Relaxed structures: MoSeS on InSe

In the stack, the two sheets are strained by up to about 3% to share a cell.

The stack (In18Mo13S13Se31), relaxed in r2SCAN+rVV10:
75
Lattice="11.8594 0 0 -5.9297 10.2705 0 0 0 25.9566" pbc="T T F"
Se 0 2.283 6.977
Se 3.953 2.282 6.975
Se 7.906 2.282 6.975
Se -1.976 5.706 6.976
Se 1.977 5.706 6.976
Se 5.93 5.706 6.974
Se -3.953 9.129 6.976
Se 0 9.129 6.976
Se 3.952 9.129 6.976
In 0 0 8.28
In 3.952 0 8.281
In 7.906 0.001 8.282
In -1.977 3.423 8.281
In 1.977 3.423 8.281
In 5.929 3.425 8.28
In -3.954 6.847 8.282
In 0.001 6.847 8.281
In 3.954 6.848 8.282
In 7.905 0.001 11.059
In -1.979 3.426 11.057
In 1.98 3.425 11.057
In 5.931 3.425 11.055
In 0 6.848 11.058
In 3.954 6.846 11.058
In 7.905 6.845 11.057
In -1.975 10.269 11.058
In 5.928 10.268 11.057
Se 0.002 2.285 12.349
Se 3.958 2.278 12.361
Se 7.904 2.287 12.363
Se -1.975 5.708 12.365
Se 1.981 5.708 12.365
Se 5.928 5.704 12.367
Se -3.955 9.122 12.357
Se -0.001 9.128 12.368
Se 3.946 9.131 12.359
S 6.239 3.593 15.75
S 5.326 0.437 15.752
S 8.524 1.217 15.759
S -0.148 2.01 15.776
S 3.039 2.808 15.762
S -2.428 4.378 15.756
S 0.76 5.17 15.757
S 3.96 5.964 15.752
S 7.156 6.756 15.753
S -1.515 7.546 15.751
S 1.682 8.33 15.75
S 4.88 9.125 15.764
S -3.794 9.922 15.768
Mo 0.311 0.17 17.274
Mo 3.504 0.964 17.267
Mo 6.696 1.75 17.26
Mo 9.887 2.538 17.269
Mo 1.22 3.331 17.27
Mo 4.415 4.121 17.261
Mo 7.608 4.91 17.26
Mo -1.061 5.7 17.262
Mo 2.134 6.489 17.26
Mo 5.33 7.279 17.263
Mo -3.338 8.072 17.263
Mo -0.145 8.861 17.259
Mo 3.049 9.648 17.264
Se 5.329 0.433 18.938
Se 8.519 1.222 18.941
Se -0.148 2.014 18.947
Se 3.048 2.805 18.942
Se 6.24 3.594 18.936
Se -2.429 4.385 18.939
Se 0.765 5.175 18.94
Se 3.959 5.963 18.937
Se 7.152 6.753 18.938
Se -1.514 7.544 18.937
Se 1.678 8.332 18.937
Se 4.871 9.122 18.943
Se -3.793 9.914 18.943
